Relaxed point defects in V4Al2CN (P-3m1)

Each is one defect in a periodic cell, named by the atoms that it adds and removes. Nearby atoms may have rearranged, and its site needn't be the most stable one. Unless it was free, the lattice is the bulk crystal's, which may come from another functional.

One N vacancy (Al24C12N11V48), relaxed in r2SCAN:
95
Lattice="-8.6005 -4.9655 0 8.6005 -4.9655 0 0 0 13.1006" pbc="T T T"
C -1.433 -7.448 0
C 1.433 -7.448 0
C -5.734 -4.966 0
C -2.867 -4.966 0
C 0 -4.966 0
C 2.867 -4.966 0
C 5.734 -4.966 0
C -4.3 -2.483 0
C -1.433 -2.483 0
C 1.433 -2.483 0
C 4.3 -2.483 0
C 0 0 0
V 0 -8.275 1.133
V -4.3 -5.793 1.133
V -1.434 -5.793 1.133
V 1.434 -5.793 1.133
V 4.3 -5.793 1.133
V -5.731 -3.309 1.129
V -2.867 -3.311 1.133
V 0 -3.313 1.129
V 2.867 -3.311 1.133
V 5.731 -3.309 1.129
V -1.434 -0.828 1.133
V 1.434 -0.828 1.133
Al -2.87 -6.624 3.293
Al 0 -6.641 3.3
Al 2.87 -6.624 3.293
Al -7.174 -4.142 3.283
Al -4.302 -4.133 3.293
Al -1.429 -4.139 3.293
Al 1.429 -4.139 3.293
Al 4.302 -4.133 3.293
Al 7.174 -4.142 3.283
Al -2.85 -1.645 3.3
Al 0 -1.647 3.283
Al 2.85 -1.645 3.3
V -4.298 -5.793 5.442
V -1.434 -5.791 5.442
V 1.434 -5.791 5.442
V 4.298 -5.793 5.442
V -5.743 -3.316 5.441
V -2.868 -3.312 5.442
V 0 -3.3 5.441
V 2.868 -3.312 5.442
V 5.743 -3.316 5.441
V 0 -8.297 5.455
V -1.415 -0.817 5.455
V 1.415 -0.817 5.455
N -1.428 -7.457 6.55
N 1.428 -7.457 6.55
N -5.744 -4.966 6.55
N -2.867 -4.966 6.55
N 0 -4.966 6.55
N 2.867 -4.966 6.55
N 5.744 -4.966 6.55
N -4.3 -2.483 6.55
N -1.428 -2.474 6.55
N 1.428 -2.474 6.55
N 4.3 -2.483 6.55
V -7.186 -4.149 7.645
V 7.186 -4.149 7.645
V 0 -1.634 7.645
V -2.868 -6.619 7.659
V 0 -6.631 7.659
V 2.868 -6.619 7.659
V -4.298 -4.138 7.659
V -1.434 -4.14 7.659
V 1.434 -4.14 7.659
V 4.298 -4.138 7.659
V -2.858 -1.65 7.659
V 2.858 -1.65 7.659
Al 0 -8.284 9.817
Al -4.302 -5.798 9.808
Al -1.429 -5.792 9.808
Al 1.429 -5.792 9.808
Al 4.302 -5.798 9.808
Al -5.751 -3.32 9.801
Al -2.87 -3.307 9.808
Al 0 -3.29 9.801
Al 2.87 -3.307 9.808
Al 5.751 -3.32 9.801
Al -1.426 -0.823 9.817
Al 1.426 -0.823 9.817
V -2.867 -6.62 11.968
V 0 -6.618 11.972
V 2.867 -6.62 11.968
V -7.166 -4.137 11.967
V -4.3 -4.138 11.968
V -1.434 -4.138 11.968
V 1.434 -4.138 11.968
V 4.3 -4.138 11.968
V 7.166 -4.137 11.967
V -2.869 -1.656 11.972
V 0 -1.656 11.967
V 2.869 -1.656 11.972
